Relaxed structures: Fm-3m SrF2(110) on R3c BiFeO3(11-20)

2 cells of SrF2(110) on 1 of BiFeO3(11-20), with [001] along [1-10-1]; the film is strained by −3.0% and −3.7% in the plane and +3.0% along its normal. The learned potential PET-MAD placed the film on the substrate, for up to three pairs of terminations. DFT then relaxed up to 6 Å on each side of the interface, with the rest of the substrate held and the rest of the film rigid, and the same atoms of each slab alone.

The interface (14 Bi, 36 F, 14 Fe, 42 O and 18 Sr atoms), relaxed in r2SCAN+rVV10:
124
Lattice="5.5861 0 0 0.056 7.88 0 0 0 51.2" pbc="T T F"
O 1.522 2.334 6.656
O 3.666 6.381 6.814
O 0.535 4.787 7.13
Bi 2.455 4.112 7.503
Fe 5.257 6.23 7.716
Bi 2.62 0.006 7.945
O 0.269 0.144 7.936
Fe 0.297 2.053 7.942
O 4.515 2.692 8.981
O 2.014 6.145 9.079
O 1.663 2.656 9.306
O 4.798 6.052 9.544
O 3.372 0.372 10.182
Fe 3.112 2.246 10.533
Bi 0.065 3.957 10.56
Fe 3.115 6.069 10.588
Bi 0.062 7.845 10.6
O 3.373 4.194 10.95
O 4.91 2.113 11.681
O 1.757 6.564 11.882
O 4.549 6.59 12.064
O 2.11 2.106 12.211
O 0.609 4.245 12.951
Bi 2.832 0.027 13.335
Fe 0.333 2.194 13.335
Bi 2.86 3.967 13.335
Fe 0.361 6.134 13.335
O 0.581 0.304 13.719
O 2.138 6.046 14.459
O 4.521 2.65 14.606
O 1.728 2.65 14.843
O 4.931 6.046 14.99
O 3.374 0.304 15.73
Bi 0.039 0.027 16.114
Fe 3.126 2.194 16.114
Bi 0.067 3.967 16.114
Fe 3.154 6.134 16.114
O 3.402 4.245 16.498
O 4.903 2.106 17.238
O 1.756 6.59 17.385
O 4.549 6.59 17.622
O 2.11 2.106 17.769
O 0.609 4.245 18.509
Bi 2.832 0.027 18.893
Fe 0.333 2.194 18.893
Bi 2.86 3.967 18.893
Fe 0.361 6.134 18.893
O 0.581 0.304 19.277
O 2.138 6.046 20.017
O 4.503 2.707 20.16
O 1.723 2.68 20.405
O 4.886 5.988 20.538
O 3.311 0.313 21.216
Bi 5.539 0.03 21.616
Bi 5.582 4.012 21.575
Fe 3.065 2.172 21.722
Fe 3.064 6.167 21.799
O 3.406 4.235 22.234
O 4.86 2.036 22.694
O 1.538 6.411 22.837
O 4.399 6.753 23.178
O 1.988 2.152 23.347
Fe 0.262 6.106 24.136
Fe 0.111 2.373 24.336
O 0.217 4.252 24.293
Bi 2.794 3.717 24.592
O 4.132 2.243 25.424
O 0.678 7.193 25.548
Bi 2.508 0.444 25.728
O 1.434 2.242 25.807
F 4.052 4.535 27.647
F 4.004 0.476 27.687
Sr 5.434 2.547 27.707
F 1.441 0.475 27.777
F 1.288 4.471 27.773
Sr 5.538 6.399 27.8
Sr 2.696 4.456 29.748
F 1.241 2.47 29.816
F 4.12 2.483 29.814
F 4.154 6.432 29.85
Sr 2.695 0.528 29.891
F 1.292 6.46 29.857
F 1.321 0.517 31.945
F 4.054 0.531 31.946
Sr 5.491 2.503 31.92
F 1.357 4.452 31.91
F 4.061 4.463 31.912
Sr 5.517 6.418 31.937
Sr 2.682 0.521 34.024
F 1.263 2.496 34.024
F 4.129 2.485 34.024
Sr 2.71 4.461 34.024
F 1.291 6.436 34.024
F 4.157 6.425 34.024
F 1.322 0.515 36.127
F 4.042 0.526 36.127
Sr 5.489 2.491 36.127
F 1.35 4.455 36.127
F 4.07 4.466 36.127
Sr 5.517 6.431 36.127
Sr 2.682 0.521 38.23
F 1.263 2.496 38.23
F 4.129 2.485 38.23
Sr 2.71 4.461 38.23
F 1.291 6.436 38.23
F 4.157 6.425 38.23
F 1.329 0.513 40.343
F 4.038 0.525 40.344
Sr 5.49 2.49 40.315
F 1.357 4.453 40.343
F 4.066 4.465 40.344
Sr 5.518 6.431 40.315
F 1.26 2.493 42.414
F 4.131 2.482 42.416
F 1.288 6.433 42.414
F 4.16 6.422 42.416
Sr 2.682 0.518 42.49
Sr 2.71 4.458 42.49
Sr 5.49 2.486 44.404
Sr 5.518 6.426 44.404
F 1.262 0.508 44.534
F 4.106 0.524 44.535
F 1.29 4.448 44.534
F 4.134 4.464 44.535

The strained slab of Fm-3m SrF2(110) alone (36 F and 18 Sr atoms), relaxed in r2SCAN+rVV10:
54
Lattice="5.5861 0 0 0.056 7.88 0 0 0 30.24" pbc="T T F"
F 1.26 0.51 6.712
F 4.103 0.526 6.715
F 1.288 4.45 6.71
F 4.133 4.466 6.712
Sr 5.488 2.487 6.847
Sr 5.516 6.429 6.846
Sr 2.68 0.52 8.758
F 1.26 2.496 8.834
F 4.129 2.485 8.833
Sr 2.708 4.46 8.752
F 1.288 6.435 8.833
F 4.158 6.425 8.833
F 1.325 0.516 10.907
F 4.035 0.528 10.906
Sr 5.487 2.493 10.934
F 1.353 4.456 10.908
F 4.063 4.468 10.907
Sr 5.515 6.431 10.934
Sr 2.679 0.523 13.018
F 1.26 2.498 13.018
F 4.126 2.487 13.018
Sr 2.708 4.463 13.018
F 1.288 6.438 13.018
F 4.154 6.427 13.018
F 1.319 0.517 15.121
F 4.039 0.528 15.121
Sr 5.487 2.493 15.122
F 1.347 4.457 15.121
F 4.067 4.468 15.121
Sr 5.514 6.433 15.122
Sr 2.679 0.523 17.225
F 1.26 2.498 17.224
F 4.126 2.487 17.224
Sr 2.708 4.463 17.225
F 1.288 6.438 17.224
F 4.154 6.427 17.224
F 1.326 0.516 19.337
F 4.035 0.528 19.338
Sr 5.487 2.493 19.31
F 1.354 4.456 19.337
F 4.063 4.468 19.338
Sr 5.515 6.433 19.31
F 1.258 2.495 21.409
F 4.129 2.485 21.41
F 1.286 6.435 21.409
F 4.157 6.425 21.41
Sr 2.679 0.52 21.484
Sr 2.707 4.46 21.484
Sr 5.487 2.488 23.398
Sr 5.515 6.428 23.398
F 1.259 0.51 23.529
F 4.104 0.526 23.53
F 1.287 4.45 23.529
F 4.132 4.466 23.53

The interface (14 Bi, 36 F, 14 Fe, 42 O and 18 Sr atoms), relaxed in r2SCAN+rVV10:
124
Lattice="5.5861 0 0 0.056 7.88 0 0 0 51.2" pbc="T T F"
O 4.912 6.392 6.588
O 4.063 2.025 6.757
O 0.681 3.94 7.231
Bi 3.659 0.005 7.471
Bi 2.898 3.822 7.703
Fe 0.043 2.312 7.899
Fe 0.363 5.732 7.903
O 0.051 0.487 8.243
O 2.006 5.811 8.834
O 1.801 2.571 9.119
O 4.423 2.894 9.234
O 4.821 5.988 9.448
O 3.378 0.286 10.129
Fe 3.067 2.179 10.527
Fe 3.048 6.154 10.462
Bi 5.575 0.065 10.57
Bi 5.564 4.093 10.703
O 3.353 4.306 11.029
O 4.871 2.115 11.712
O 1.758 6.572 11.828
O 4.549 6.59 12.055
O 2.11 2.106 12.202
O 0.609 4.245 12.942
Bi 2.832 0.027 13.326
Fe 0.333 2.194 13.326
Bi 2.86 3.967 13.326
Fe 0.361 6.134 13.326
O 0.581 0.304 13.71
O 2.138 6.046 14.45
O 4.521 2.65 14.597
O 1.728 2.65 14.834
O 4.931 6.046 14.981
O 3.374 0.304 15.721
Bi 0.039 0.027 16.105
Fe 3.126 2.194 16.105
Bi 0.067 3.967 16.105
Fe 3.154 6.134 16.105
O 3.402 4.245 16.489
O 4.903 2.106 17.229
O 1.756 6.59 17.376
O 4.549 6.59 17.613
O 2.11 2.106 17.76
O 0.609 4.245 18.5
Bi 2.832 0.027 18.884
Fe 0.333 2.194 18.884
Bi 2.86 3.967 18.884
Fe 0.361 6.134 18.884
O 0.581 0.304 19.268
O 2.138 6.046 20.008
O 4.495 2.65 20.131
O 1.707 2.664 20.378
O 4.875 5.982 20.469
O 3.355 0.281 21.216
Bi 5.53 4.051 21.493
Bi 5.532 0.112 21.595
Fe 3.029 2.254 21.725
Fe 3.063 6.144 21.795
O 3.37 4.257 22.047
O 4.775 1.974 22.7
O 4.563 6.625 23.033
O 1.904 1.778 23.18
O 1.776 6.681 23.406
O 0.627 4.121 24.003
Fe 0.222 5.893 24.2
Fe 0.179 2.357 24.254
Bi 2.715 0.468 24.622
O 4.114 2.533 25.403
O 0.91 1.117 25.486
Bi 3.11 4.304 25.685
O 4.673 5.726 25.675
F 1.337 3.986 27.608
Sr 5.504 1.89 27.674
F 3.961 4.019 27.74
F 4.034 0.036 27.84
F 1.351 7.819 27.946
Sr 5.498 6.001 27.958
F 4.12 2.028 29.85
Sr 2.672 0.043 29.877
F 1.216 2.025 29.85
Sr 2.656 3.939 29.911
F 4.114 5.892 29.937
F 1.282 5.901 29.977
F 1.289 0.026 31.992
F 4.011 0.032 31.998
Sr 5.451 1.989 31.975
F 1.31 3.941 32.005
F 4.024 3.96 31.996
Sr 5.482 5.931 32.022
Sr 2.644 0.02 34.094
F 1.224 1.996 34.094
F 4.091 1.985 34.093
Sr 2.672 3.96 34.094
F 1.252 5.936 34.094
F 4.119 5.925 34.093
F 1.284 0.015 36.197
F 4.003 0.026 36.197
Sr 5.451 1.99 36.197
F 1.312 3.955 36.197
F 4.032 3.966 36.197
Sr 5.479 5.93 36.197
Sr 2.644 0.02 38.3
F 1.224 1.996 38.3
F 4.091 1.985 38.3
Sr 2.672 3.96 38.3
F 1.252 5.936 38.3
F 4.119 5.925 38.3
F 1.291 0.013 40.413
F 4 0.025 40.413
Sr 5.452 1.99 40.385
F 1.319 3.953 40.413
F 4.028 3.965 40.413
Sr 5.479 5.93 40.385
F 1.222 1.993 42.484
F 4.093 1.982 42.485
F 1.25 5.933 42.484
F 4.121 5.922 42.485
Sr 2.644 0.017 42.56
Sr 2.672 3.957 42.56
Sr 5.451 1.985 44.473
Sr 5.479 5.925 44.473
F 1.224 0.007 44.604
F 4.068 0.023 44.605
F 1.252 3.947 44.604
F 4.096 3.963 44.605

The interface (14 Bi, 36 F, 14 Fe, 42 O and 18 Sr atoms), relaxed in r2SCAN+rVV10:
124
Lattice="5.5861 0 0 0.056 7.88 0 0 0 51.84" pbc="T T F"
O 1.236 6.651 6.74
O 1.953 2.045 7.096
Bi 2.511 0.028 7.739
O 0.556 4.12 7.743
Bi 2.807 3.88 7.994
Fe 0.474 5.918 8.232
Fe 0.45 2.299 8.356
O 0.591 0.458 8.666
O 2.131 5.901 9.239
O 4.46 2.699 9.336
O 1.821 2.822 9.662
O 4.902 6.094 9.677
O 3.373 0.312 10.501
Fe 3.128 6.19 10.823
Bi 0.006 0.077 10.882
Fe 3.163 2.195 10.862
Bi 5.613 4.102 10.962
O 3.432 4.306 11.28
O 4.884 2.174 11.985
O 1.757 6.551 12.147
O 4.549 6.59 12.347
O 2.11 2.106 12.493
O 0.609 4.245 13.234
Bi 2.832 0.027 13.618
Fe 0.333 2.194 13.618
Bi 2.86 3.967 13.618
Fe 0.361 6.134 13.618
O 0.581 0.304 14.002
O 2.138 6.046 14.742
O 4.521 2.65 14.889
O 1.728 2.65 15.126
O 4.931 6.046 15.272
O 3.374 0.304 16.013
Bi 0.039 0.027 16.397
Fe 3.126 2.194 16.397
Bi 0.067 3.967 16.397
Fe 3.154 6.134 16.397
O 3.402 4.245 16.78
O 4.903 2.106 17.521
O 1.756 6.59 17.668
O 4.549 6.59 17.905
O 2.11 2.106 18.052
O 0.609 4.245 18.792
Bi 2.832 0.027 19.176
Fe 0.333 2.194 19.176
Bi 2.86 3.967 19.176
Fe 0.361 6.134 19.176
O 0.581 0.304 19.56
O 2.138 6.046 20.3
O 4.522 2.63 20.422
O 1.714 2.645 20.693
O 4.912 6.063 20.821
O 3.386 0.329 21.503
Bi 5.537 0.113 21.85
Bi 5.601 3.995 21.892
Fe 3.087 2.254 22.016
Fe 3.142 6.093 21.978
O 3.395 4.232 22.265
O 4.884 2.131 23.021
O 1.778 6.637 23.259
O 4.423 6.613 23.48
O 2.126 1.805 23.594
O 0.659 4.224 24.289
Fe 0.459 2.121 24.507
Fe 0.337 6.145 24.47
Bi 2.592 0.012 24.871
O 0.416 0.256 24.993
Bi 2.48 4.125 25.68
O 1.594 6.024 25.995
O 1.274 2.529 26.164
F 2.254 4.243 28.001
F 2.069 0.301 28.326
F 4.818 0.294 28.312
F 4.951 4.267 28.31
Sr 0.708 6.268 28.344
Sr 0.636 2.213 28.434
Sr 3.439 0.297 30.349
Sr 3.526 4.254 30.346
F 2.041 2.335 30.397
F 2.061 6.167 30.364
F 4.933 6.223 30.419
F 4.873 2.257 30.463
F 2.1 0.297 32.467
F 4.82 0.308 32.493
Sr 0.685 2.278 32.507
F 2.143 4.244 32.48
F 4.851 4.255 32.477
Sr 0.712 6.214 32.494
Sr 3.465 0.306 34.582
F 2.045 2.281 34.582
F 4.911 2.27 34.582
Sr 3.493 4.246 34.582
F 2.073 6.221 34.582
F 4.939 6.21 34.582
F 2.104 0.3 36.685
F 4.824 0.311 36.685
Sr 0.685 2.276 36.685
F 2.132 4.24 36.685
F 4.852 4.251 36.685
Sr 0.713 6.216 36.685
Sr 3.465 0.306 38.789
F 2.045 2.281 38.788
F 4.911 2.27 38.788
Sr 3.493 4.246 38.789
F 2.073 6.221 38.788
F 4.939 6.21 38.788
F 2.111 0.299 40.901
F 4.82 0.311 40.902
Sr 0.686 2.276 40.873
F 2.139 4.239 40.901
F 4.848 4.251 40.902
Sr 0.714 6.216 40.873
Sr 3.464 0.303 43.048
F 2.043 2.279 42.972
F 4.914 2.268 42.974
Sr 3.492 4.243 43.048
F 2.071 6.218 42.972
F 4.942 6.208 42.974
Sr 0.686 2.271 44.962
Sr 0.714 6.211 44.962
F 2.044 0.293 45.093
F 4.889 0.309 45.093
F 2.072 4.233 45.093
F 4.917 4.249 45.093
